Relaxed structures from a DFT study of these cases:
- a 2-atom Rh cluster on bare RuAl(110)
- a single Rh adatom on bare RuAl(110)
- a 3-atom Rh cluster on bare RuAl(110)
- a 4-atom Rh cluster on bare RuAl(110)
- a 5-atom Rh cluster on bare RuAl(110)
- a 6-atom Rh cluster on bare RuAl(110)

They can include metastable forms and reference structures, such as a clean host or a free molecule. Learned potentials proposed many of the starting structures, and made any amorphous part.

A slab (Al32Rh6Ru32, net moment 1.9 μB), relaxed in RPBE with the first 32 atoms held:
70
Lattice="11.9071 0 0 -5.9535 8.4196 0 0 0 24.8" pbc="T T F"
Al 1.488 0 2
Al 4.465 0 2
Al 7.442 0 2
Al 10.419 0 2
Ru 0 2.105 2
Ru 2.977 2.105 2
Ru 5.954 2.105 2
Ru 8.93 2.105 2
Al -1.488 4.21 2
Al 1.488 4.21 2
Al 4.465 4.21 2
Al 7.442 4.21 2
Ru -2.977 6.315 2
Ru 0 6.315 2
Ru 2.977 6.315 2
Ru 5.954 6.315 2
Ru 0 0 4.105
Ru 2.977 0 4.105
Ru 5.954 0 4.105
Ru 8.93 0 4.105
Al -1.488 2.105 4.105
Al 1.488 2.105 4.105
Al 4.465 2.105 4.105
Al 7.442 2.105 4.105
Ru -2.977 4.21 4.105
Ru 0 4.21 4.105
Ru 2.977 4.21 4.105
Ru 5.954 4.21 4.105
Al -4.465 6.315 4.105
Al -1.488 6.315 4.105
Al 1.488 6.315 4.105
Al 4.465 6.315 4.105
Al 4.414 0.006 6.202
Al 7.483 -0.001 6.224
Ru 0.022 2.105 6.225
Ru 2.944 2.105 6.243
Al -1.466 4.212 6.248
Al 1.476 4.232 6.241
Al 4.414 4.204 6.202
Al 7.483 4.211 6.223
Al -4.478 8.397 6.241
Al 4.487 8.417 6.248
Ru 5.965 2.105 6.261
Ru 8.935 2.105 6.275
Ru -2.971 6.305 6.274
Ru -0.004 6.345 6.275
Ru 2.982 6.324 6.274
Ru 5.95 6.285 6.275
Al -1.385 2.105 8.325
Al 4.437 2.105 8.263
Ru 5.92 4.317 8.318
Ru -0.034 8.312 8.318
Al 1.505 2.105 8.422
Al 7.399 2.105 8.416
Ru 0.039 4.222 8.414
Al -1.516 6.261 8.444
Al 4.438 6.369 8.444
Ru -5.915 8.408 8.414
Ru 8.952 0.018 8.479
Ru -2.955 4.193 8.479
Ru 2.962 4.231 8.475
Al -4.425 6.3 8.471
Al 1.528 6.33 8.471
Ru -2.992 8.398 8.475
Rh 4.613 0.788 10.327
Rh 4.613 3.422 10.327
Rh 7.198 0.483 10.375
Rh 9.194 2.106 10.357
Rh 7.198 3.73 10.375
Rh 6.225 2.106 12.056
